Relaxed structures from a DFT study of Co(MeCp)2 adsorbed on bare Cu(111)

They can include metastable forms and reference structures, such as a clean host or a free molecule. Learned potentials proposed many of the starting structures, and made any amorphous part.

The free adsorbate (C12CoH14, net moment 1 μB), relaxed in r2SCAN+rVV10:
27
C12CoH14
Co 0.345 -0.533 0.314
C -0.381 -1.513 -1.416
C -1.395 -0.716 -0.788
C -2.184 0.366 -1.443
C -1.637 -1.256 0.517
C -0.691 -2.276 0.74
C 0.087 -2.439 -0.463
H 0.008 -1.362 -2.411
H -2.557 1.085 -0.713
H -3.049 -0.056 -1.963
H -1.588 0.905 -2.181
H -2.355 -0.876 1.228
H -0.567 -2.846 1.648
H 0.889 -3.148 -0.6
C 2.004 0.689 -0.182
C 0.918 1.454 0.353
C 0.257 2.612 -0.312
C 0.697 1.024 1.704
C 1.541 -0.077 1.947
C 2.351 -0.289 0.773
H 2.411 0.789 -1.177
H 0.797 3.537 -0.09
H -0.77 2.739 0.033
H 0.241 2.493 -1.396
H -0.048 1.424 2.375
H 1.58 -0.667 2.85
H 3.095 -1.061 0.656

A slab (C12CoCu64H14, net moment 0.3 μB), relaxed in r2SCAN+rVV10 with the first 32 atoms held:
91
Lattice="10.07 0 0 -5.035 8.7209 0 0 0 27" pbc="T T F"
Cu 0 1.454 5
Cu 2.518 1.454 5
Cu 5.035 1.454 5
Cu 7.553 1.454 5
Cu -1.259 3.634 5
Cu 1.259 3.634 5
Cu 3.776 3.634 5
Cu 6.294 3.634 5
Cu -2.518 5.814 5
Cu 0 5.814 5
Cu 2.518 5.814 5
Cu 5.035 5.814 5
Cu -3.776 7.994 5
Cu -1.259 7.994 5
Cu 1.259 7.994 5
Cu 3.776 7.994 5
Cu 1.259 0.727 7.056
Cu 3.776 0.727 7.056
Cu 6.294 0.727 7.056
Cu 8.811 0.727 7.056
Cu 0 2.907 7.056
Cu 2.518 2.907 7.056
Cu 5.035 2.907 7.056
Cu 7.553 2.907 7.056
Cu -1.259 5.087 7.056
Cu 1.259 5.087 7.056
Cu 3.776 5.087 7.056
Cu 6.294 5.087 7.056
Cu -2.518 7.267 7.056
Cu 0 7.267 7.056
Cu 2.518 7.267 7.056
Cu 5.035 7.267 7.056
Cu 2.483 0.023 9.094
Cu 5.001 0.023 9.099
Cu 7.512 0.023 9.098
Cu 10.03 0.022 9.088
Cu 1.224 2.205 9.095
Cu 3.742 2.204 9.102
Cu 6.256 2.203 9.103
Cu 8.771 2.203 9.098
Cu -0.037 4.382 9.104
Cu 2.481 4.382 9.105
Cu 4.998 4.379 9.104
Cu 7.515 4.378 9.099
Cu -1.294 6.56 9.098
Cu 1.222 6.561 9.105
Cu 3.738 6.558 9.098
Cu 6.256 6.558 9.096
Cu -0.045 1.485 11.114
Cu 2.471 1.48 11.133
Cu 4.989 1.48 11.142
Cu 7.506 1.481 11.14
Cu -1.306 3.66 11.143
Cu 1.214 3.66 11.141
Cu 3.73 3.66 11.147
Cu 6.247 3.66 11.146
Cu -2.563 5.835 11.124
Cu -0.046 5.84 11.144
Cu 2.472 5.84 11.146
Cu 4.988 5.84 11.139
Cu -3.823 8.022 11.11
Cu -1.301 8.022 11.122
Cu 1.212 8.021 11.144
Cu 3.725 8.017 11.114
H 9.62 0.175 13.338
H -2.679 7.34 13.365
H 3.258 1.148 13.991
H 1.14 2.318 14.003
C 9.529 0.131 14.419
C -2.681 7.266 14.448
H 3.509 6.885 14.739
H 4.68 0.509 14.785
H -0.187 3.155 14.78
H 6.276 5.374 14.798
C 3.625 0.752 14.942
C 0.592 2.404 14.945
C -3.275 6.229 15.207
C 3.931 7.785 15.161
C -0.034 1.111 15.329
C -2.15 8.247 15.343
H 3.564 1.532 15.702
H 1.266 2.775 15.719
Co -4.171 8.008 15.66
C -3.114 6.554 16.592
C 4.083 8.095 16.551
C -0.312 0.642 16.651
C -2.404 7.786 16.674
H 6.585 5.979 17.427
H 3.785 7.468 17.377
H -0.03 1.144 17.566
H -2.148 8.315 17.58

A slab (C12CoCu64H14, net moment 0.3 μB), relaxed in r2SCAN+rVV10 with the first 32 atoms held:
91
Lattice="10.07 0 0 -5.035 8.7209 0 0 0 27" pbc="T T F"
Cu 0 1.454 5
Cu 2.518 1.454 5
Cu 5.035 1.454 5
Cu 7.553 1.454 5
Cu -1.259 3.634 5
Cu 1.259 3.634 5
Cu 3.776 3.634 5
Cu 6.294 3.634 5
Cu -2.518 5.814 5
Cu 0 5.814 5
Cu 2.518 5.814 5
Cu 5.035 5.814 5
Cu -3.776 7.994 5
Cu -1.259 7.994 5
Cu 1.259 7.994 5
Cu 3.776 7.994 5
Cu 1.259 0.727 7.056
Cu 3.776 0.727 7.056
Cu 6.294 0.727 7.056
Cu 8.811 0.727 7.056
Cu 0 2.907 7.056
Cu 2.518 2.907 7.056
Cu 5.035 2.907 7.056
Cu 7.553 2.907 7.056
Cu -1.259 5.087 7.056
Cu 1.259 5.087 7.056
Cu 3.776 5.087 7.056
Cu 6.294 5.087 7.056
Cu -2.518 7.267 7.056
Cu 0 7.267 7.056
Cu 2.518 7.267 7.056
Cu 5.035 7.267 7.056
Cu 2.486 0.023 9.096
Cu 4.998 0.023 9.101
Cu 7.512 0.021 9.092
Cu 10.034 0.022 9.091
Cu 1.225 2.204 9.098
Cu 3.74 2.204 9.103
Cu 6.253 2.204 9.098
Cu 8.775 2.204 9.095
Cu -0.036 4.383 9.104
Cu 2.481 4.381 9.104
Cu 4.997 4.379 9.1
Cu 7.515 4.381 9.103
Cu -1.295 6.561 9.104
Cu 1.221 6.56 9.102
Cu 3.738 6.558 9.096
Cu 6.258 6.558 9.096
Cu -0.045 1.481 11.125
Cu 2.471 1.481 11.137
Cu 4.988 1.48 11.142
Cu 7.504 1.485 11.113
Cu -1.304 3.66 11.139
Cu 1.213 3.66 11.143
Cu 3.73 3.661 11.146
Cu 6.247 3.661 11.144
Cu -2.563 5.84 11.142
Cu -0.045 5.84 11.146
Cu 2.472 5.841 11.144
Cu 4.988 5.837 11.128
Cu -3.818 8.023 11.11
Cu -1.304 8.021 11.142
Cu 1.21 8.019 11.132
Cu 3.732 8.018 11.112
H 7.9 0.476 13.341
H 5.536 7.449 13.401
H 1.555 1.24 13.889
H -0.453 2.559 13.95
C 7.811 0.473 14.422
C 5.56 7.43 14.486
H 2.963 0.554 14.669
H -1.743 3.482 14.688
C 1.927 0.864 14.845
H 1.687 7.293 14.802
C -1.003 2.699 14.884
H 4.352 5.623 14.955
C 2.159 8.182 15.196
C 8.374 1.452 15.302
C 4.927 6.467 15.309
C -3.906 8.424 15.32
H 1.934 1.677 15.572
H -0.318 3.06 15.652
Co 4.139 8.312 15.684
C 8.075 1.037 16.638
C 2.334 8.522 16.576
C 5.135 6.853 16.672
C -4.156 8.045 16.677
H 2.005 7.936 17.42
H 8.387 1.549 17.537
H 4.751 6.341 17.542
H -3.853 8.604 17.549

A slab (C12CoCu64H14, net moment 0.4 μB), relaxed in r2SCAN+rVV10 with the first 32 atoms held:
91
Lattice="10.07 0 0 -5.035 8.7209 0 0 0 27" pbc="T T F"
Cu 0 1.454 5
Cu 2.518 1.454 5
Cu 5.035 1.454 5
Cu 7.553 1.454 5
Cu -1.259 3.634 5
Cu 1.259 3.634 5
Cu 3.776 3.634 5
Cu 6.294 3.634 5
Cu -2.518 5.814 5
Cu 0 5.814 5
Cu 2.518 5.814 5
Cu 5.035 5.814 5
Cu -3.776 7.994 5
Cu -1.259 7.994 5
Cu 1.259 7.994 5
Cu 3.776 7.994 5
Cu 1.259 0.727 7.056
Cu 3.776 0.727 7.056
Cu 6.294 0.727 7.056
Cu 8.811 0.727 7.056
Cu 0 2.907 7.056
Cu 2.518 2.907 7.056
Cu 5.035 2.907 7.056
Cu 7.553 2.907 7.056
Cu -1.259 5.087 7.056
Cu 1.259 5.087 7.056
Cu 3.776 5.087 7.056
Cu 6.294 5.087 7.056
Cu -2.518 7.267 7.056
Cu 0 7.267 7.056
Cu 2.518 7.267 7.056
Cu 5.035 7.267 7.056
Cu 2.478 0.02 9.097
Cu 4.995 0.024 9.097
Cu 7.517 0.022 9.097
Cu 10.035 0.019 9.096
Cu 1.222 2.2 9.099
Cu 3.74 2.201 9.1
Cu 6.255 2.202 9.103
Cu 8.774 2.199 9.096
Cu -0.035 4.384 9.104
Cu 2.48 4.379 9.101
Cu 4.998 4.383 9.099
Cu 7.512 4.383 9.096
Cu -1.298 6.563 9.099
Cu 1.22 6.56 9.103
Cu 3.743 6.564 9.095
Cu 6.254 6.564 9.097
Cu -0.048 1.472 11.128
Cu 2.474 1.475 11.135
Cu 4.987 1.481 11.144
Cu 7.505 1.48 11.139
Cu -1.316 3.655 11.112
Cu 1.218 3.651 11.133
Cu 3.737 3.657 11.135
Cu 6.245 3.661 11.143
Cu -2.576 5.844 11.126
Cu 2.484 5.842 11.117
Cu 4.99 5.841 11.141
Cu -0.056 5.852 11.138
Cu -3.823 8.021 11.142
Cu -1.31 8.027 11.135
Cu 1.21 8.028 11.12
Cu 3.733 8.021 11.133
H -1.06 3.825 13.637
H 2.132 7.978 13.584
C -0.156 4.399 13.794
H 1.428 2.819 13.917
C 1.16 3.865 13.965
C -0.078 5.809 13.992
H -0.914 6.495 13.978
C 2.043 4.951 14.241
C 1.283 6.159 14.28
H 3.106 4.872 14.416
C 1.808 7.525 14.533
H 1.042 8.176 14.957
H 2.675 7.501 15.196
Co 0.571 4.833 15.67
H -2.615 5.931 16.294
H -1.602 3.386 16.687
H -1.574 7.301 16.692
C -0.746 3.971 16.987
C -1.893 6.31 17.018
H 0.891 2.45 17.098
C 0.576 3.477 17.198
C -0.73 5.388 17.156
C 1.413 4.583 17.531
C 0.612 5.758 17.496
H 2.474 4.541 17.722
H 0.957 6.769 17.656
H -2.408 6.426 17.977

A slab (C12CoCu64H14, net moment 0.3 μB), relaxed in r2SCAN+rVV10 with the first 32 atoms held:
91
Lattice="10.07 0 0 -5.035 8.7209 0 0 0 27" pbc="T T F"
Cu 0 1.454 5
Cu 2.518 1.454 5
Cu 5.035 1.454 5
Cu 7.553 1.454 5
Cu -1.259 3.634 5
Cu 1.259 3.634 5
Cu 3.776 3.634 5
Cu 6.294 3.634 5
Cu -2.518 5.814 5
Cu 0 5.814 5
Cu 2.518 5.814 5
Cu 5.035 5.814 5
Cu -3.776 7.994 5
Cu -1.259 7.994 5
Cu 1.259 7.994 5
Cu 3.776 7.994 5
Cu 1.259 0.727 7.056
Cu 3.776 0.727 7.056
Cu 6.294 0.727 7.056
Cu 8.811 0.727 7.056
Cu 0 2.907 7.056
Cu 2.518 2.907 7.056
Cu 5.035 2.907 7.056
Cu 7.553 2.907 7.056
Cu -1.259 5.087 7.056
Cu 1.259 5.087 7.056
Cu 3.776 5.087 7.056
Cu 6.294 5.087 7.056
Cu -2.518 7.267 7.056
Cu 0 7.267 7.056
Cu 2.518 7.267 7.056
Cu 5.035 7.267 7.056
Cu 2.481 0.021 9.103
Cu 4.993 0.024 9.096
Cu 7.516 0.024 9.093
Cu 10.038 0.024 9.098
Cu 1.223 2.2 9.101
Cu 3.739 2.2 9.101
Cu 6.255 2.202 9.102
Cu 8.775 2.203 9.103
Cu -0.039 4.382 9.101
Cu 2.48 4.378 9.093
Cu 5 4.381 9.1
Cu 7.516 4.383 9.105
Cu -1.298 6.563 9.102
Cu 1.218 6.561 9.091
Cu 3.743 6.562 9.091
Cu 6.26 6.562 9.101
Cu -0.046 1.481 11.141
Cu 2.471 1.48 11.144
Cu 4.988 1.48 11.142
Cu 7.506 1.483 11.135
Cu -1.305 3.662 11.146
Cu 1.211 3.659 11.129
Cu 3.732 3.659 11.13
Cu 6.248 3.661 11.142
Cu -2.564 5.842 11.146
Cu -0.048 5.842 11.138
Cu 2.473 5.845 11.107
Cu 4.99 5.842 11.133
Cu -3.821 8.02 11.142
Cu -1.306 8.021 11.145
Cu 1.206 8.022 11.108
Cu 3.736 8.021 11.116
H 2.259 8.033 13.338
H 2.272 4.811 13.407
H 4.928 5.335 13.916
H 4.924 7.748 14.009
C 2.178 8.103 14.418
C 2.25 4.8 14.492
H -0.08 0.625 14.722
H 5.132 3.798 14.726
H -0.016 7.951 14.749
H 0.07 4.803 14.93
C 4.813 4.834 14.881
C 4.714 8.298 14.93
C 0.976 8.055 15.165
C 1.086 4.798 15.298
C 3.4 4.858 15.341
C 3.285 8.182 15.321
H 5.487 5.296 15.604
Co 2.177 6.483 15.68
H 5.381 7.945 15.719
C 1.328 8.1 16.552
C 2.745 8.203 16.645
C 1.504 4.848 16.667
C 2.928 4.864 16.691
H 0.639 8.048 17.382
H 0.853 4.887 17.528
H 3.55 4.927 17.572
H 3.323 8.229 17.557

The free adsorbate (C12CoH14, net moment 1 μB), relaxed in r2SCAN+rVV10:
27
C12CoH14
Co -0.329 -0.605 0.18
C -1.81 0.269 -1.048
C -1.251 1.22 -0.128
C -0.62 2.519 -0.496
C -1.564 0.787 1.199
C -2.176 -0.481 1.1
C -2.346 -0.794 -0.297
H -1.751 0.33 -2.124
H 0.094 2.846 0.26
H -1.383 3.299 -0.588
H -0.102 2.454 -1.454
H -1.285 1.297 2.109
H -2.484 -1.107 1.924
H -2.793 -1.695 -0.688
C 1.226 -1.394 -1.016
C 1.706 -0.385 -0.114
C 2.45 0.846 -0.504
C 1.501 -0.853 1.223
C 0.778 -2.062 1.144
C 0.621 -2.406 -0.247
H 1.255 -1.336 -2.093
H 3.521 0.634 -0.581
H 2.325 1.64 0.233
H 2.121 1.222 -1.473
H 1.767 -0.32 2.123
H 0.414 -2.644 1.978
H 0.115 -3.282 -0.624

A slab (C12CoCu64H14, net moment 0.3 μB), relaxed in rev-vdW-DF2 with the first 32 atoms held:
91
Lattice="10.204 0 0 -5.102 8.8369 0 0 0 27.3591" pbc="T T F"
Cu 0 1.473 5.066
Cu 2.551 1.473 5.066
Cu 5.102 1.473 5.066
Cu 7.653 1.473 5.066
Cu -1.276 3.682 5.066
Cu 1.276 3.682 5.066
Cu 3.826 3.682 5.066
Cu 6.378 3.682 5.066
Cu -2.551 5.891 5.066
Cu 0 5.891 5.066
Cu 2.551 5.891 5.066
Cu 5.102 5.891 5.066
Cu -3.826 8.1 5.066
Cu -1.276 8.1 5.066
Cu 1.276 8.1 5.066
Cu 3.826 8.1 5.066
Cu 1.276 0.737 7.15
Cu 3.826 0.737 7.15
Cu 6.378 0.737 7.15
Cu 8.928 0.737 7.15
Cu 0 2.946 7.15
Cu 2.551 2.946 7.15
Cu 5.102 2.946 7.15
Cu 7.653 2.946 7.15
Cu -1.276 5.155 7.15
Cu 1.276 5.155 7.15
Cu 3.826 5.155 7.15
Cu 6.378 5.155 7.15
Cu -2.551 7.364 7.15
Cu 0 7.364 7.15
Cu 2.552 7.364 7.15
Cu 5.102 7.364 7.15
Cu 2.519 0.022 9.211
Cu 5.071 0.022 9.218
Cu 7.615 0.022 9.217
Cu 10.168 0.021 9.206
Cu 1.244 2.233 9.214
Cu 3.795 2.232 9.221
Cu 6.343 2.231 9.222
Cu 8.891 2.232 9.217
Cu -0.034 4.439 9.223
Cu 2.518 4.439 9.223
Cu 5.068 4.436 9.223
Cu 7.618 4.436 9.219
Cu -1.308 6.646 9.217
Cu 1.242 6.647 9.224
Cu 3.792 6.644 9.217
Cu 6.342 6.644 9.214
Cu -0.039 1.501 11.263
Cu 2.51 1.497 11.284
Cu 5.062 1.497 11.29
Cu 7.613 1.497 11.29
Cu -1.316 3.706 11.292
Cu 1.236 3.706 11.289
Cu 3.786 3.706 11.297
Cu 6.337 3.707 11.296
Cu -2.591 5.912 11.276
Cu -0.04 5.915 11.294
Cu 2.511 5.915 11.295
Cu 5.061 5.916 11.29
Cu -3.869 8.127 11.258
Cu -1.313 8.126 11.271
Cu 1.235 8.125 11.294
Cu 3.783 8.122 11.264
H 9.766 0.224 13.571
H -2.722 7.53 13.585
H 3.322 1.215 14.216
H 1.138 2.402 14.224
C 9.684 0.184 14.66
C -2.721 7.453 14.675
H 4.741 0.572 15.041
H -0.194 3.232 15.028
H 6.378 5.538 15.019
H 3.587 7.045 14.993
C 3.675 0.817 15.18
C 0.597 2.478 15.179
C -3.308 6.401 15.434
C 4.017 7.952 15.413
C -0.017 1.176 15.567
C -2.178 8.429 15.576
H 3.603 1.606 15.943
Co -4.209 8.183 15.902
H 1.282 2.855 15.953
C -3.138 6.717 16.823
C 4.172 8.269 16.804
C -0.283 0.704 16.897
C -2.433 7.959 16.909
H 3.871 7.642 17.639
H -3.5 6.128 17.663
H 0 1.214 17.816
H -2.168 8.484 17.824

A slab (C12CoCu64H14, net moment 0.5 μB), relaxed in vdW-DF2 with the first 32 atoms held:
91
Lattice="10.6168 0 0 -5.3084 9.1944 0 0 0 28.4661" pbc="T T F"
Cu 0 1.533 5.271
Cu 2.655 1.533 5.271
Cu 5.308 1.533 5.271
Cu 7.963 1.533 5.271
Cu -1.327 3.831 5.271
Cu 1.327 3.831 5.271
Cu 3.981 3.831 5.271
Cu 6.636 3.831 5.271
Cu -2.655 6.13 5.271
Cu 0 6.13 5.271
Cu 2.655 6.13 5.271
Cu 5.308 6.13 5.271
Cu -3.981 8.428 5.271
Cu -1.327 8.428 5.271
Cu 1.327 8.428 5.271
Cu 3.981 8.428 5.271
Cu 1.327 0.766 7.439
Cu 3.981 0.766 7.439
Cu 6.636 0.766 7.439
Cu 9.289 0.766 7.439
Cu 0 3.065 7.439
Cu 2.655 3.065 7.439
Cu 5.308 3.065 7.439
Cu 7.963 3.065 7.439
Cu -1.327 5.363 7.439
Cu 1.327 5.363 7.439
Cu 3.981 5.363 7.439
Cu 6.636 5.363 7.439
Cu -2.655 7.662 7.439
Cu 0 7.662 7.439
Cu 2.655 7.662 7.439
Cu 5.308 7.662 7.439
Cu 2.633 0.015 9.581
Cu 5.289 0.015 9.588
Cu 7.936 0.014 9.59
Cu 10.589 0.013 9.576
Cu 1.307 2.317 9.581
Cu 3.961 2.315 9.591
Cu 6.611 2.314 9.593
Cu 9.261 2.315 9.586
Cu -0.024 4.612 9.594
Cu 2.632 4.612 9.594
Cu 5.284 4.61 9.595
Cu 7.938 4.608 9.591
Cu -1.35 6.906 9.588
Cu 1.303 6.909 9.596
Cu 3.956 6.904 9.589
Cu 6.611 6.904 9.585
Cu -0.02 1.549 11.716
Cu 2.632 1.547 11.741
Cu -2.677 6.139 11.746
Cu -4.008 8.441 11.717
Cu -1.345 8.441 11.732
Cu 3.956 8.437 11.733
Cu 5.286 1.545 11.755
Cu 7.939 1.546 11.752
Cu -1.35 3.844 11.757
Cu 1.306 3.843 11.753
Cu 3.959 3.844 11.76
Cu 6.612 3.844 11.762
Cu -0.023 6.141 11.76
Cu 2.632 6.142 11.762
Cu 5.286 6.143 11.76
Cu 1.305 8.442 11.76
H -2.804 8.214 14.243
H 10.084 0.633 14.253
H 3.399 1.604 14.839
H 1.129 2.812 14.833
C 10.045 0.609 15.332
C -2.801 8.16 15.321
H 4.842 0.978 15.62
H -0.188 3.668 15.618
H 6.745 6.244 15.723
H 3.738 7.851 15.747
C 3.784 1.21 15.782
C 0.593 2.916 15.778
C -3.369 7.119 16.105
C 4.191 8.755 16.124
C -0.026 1.614 16.209
C -2.264 9.165 16.206
H 3.722 1.993 16.542
H 1.282 3.302 16.533
Co -4.355 8.946 16.56
C -3.188 7.465 17.493
C 4.39 9.101 17.508
C -0.276 1.184 17.558
C -2.48 8.707 17.551
H -3.521 6.884 18.338
H 3.109 0.044 18.447
H 4.098 8.504 18.358
H 0.019 1.715 18.451

The free adsorbate (C12CoH14, net moment 1 μB), relaxed in rev-vdW-DF2:
27
C12CoH14
Co 0.347 -0.536 0.316
C -0.378 -1.519 -1.418
C -1.395 -0.715 -0.792
C -2.186 0.366 -1.456
C -1.642 -1.253 0.518
C -0.695 -2.279 0.747
C 0.088 -2.447 -0.458
H 0.013 -1.374 -2.422
H -2.557 1.099 -0.726
H -3.062 -0.061 -1.972
H -1.588 0.901 -2.207
H -2.368 -0.871 1.232
H -0.576 -2.854 1.662
H 0.892 -3.166 -0.594
C 2.006 0.69 -0.187
C 0.915 1.456 0.355
C 0.253 2.622 -0.306
C 0.699 1.023 1.711
C 1.548 -0.083 1.95
C 2.358 -0.292 0.769
H 2.416 0.797 -1.188
H 0.802 3.552 -0.085
H -0.778 2.755 0.051
H 0.226 2.504 -1.398
H -0.047 1.426 2.391
H 1.594 -0.675 2.86
H 3.111 -1.066 0.649

The free adsorbate (C12CoH14, net moment 1 μB), relaxed in vdW-DF2:
27
C12CoH14
Co 0.355 -0.549 0.323
C -0.428 -1.569 -1.446
C -1.441 -0.757 -0.815
C -2.224 0.346 -1.474
C -1.691 -1.305 0.495
C -0.758 -2.349 0.714
C 0.025 -2.516 -0.495
H -0.039 -1.424 -2.442
H -2.58 1.073 -0.74
H -3.101 -0.059 -1.991
H -1.621 0.876 -2.214
H -2.409 -0.928 1.207
H -0.653 -2.935 1.614
H 0.808 -3.243 -0.64
C 2.06 0.736 -0.159
C 0.961 1.499 0.377
C 0.28 2.659 -0.298
C 0.75 1.071 1.74
C 1.616 -0.021 1.991
C 2.429 -0.232 0.808
H 2.469 0.837 -1.152
H 0.81 3.594 -0.088
H -0.748 2.777 0.053
H 0.257 2.53 -1.383
H 0.008 1.47 2.414
H 1.674 -0.594 2.902
H 3.191 -0.987 0.699
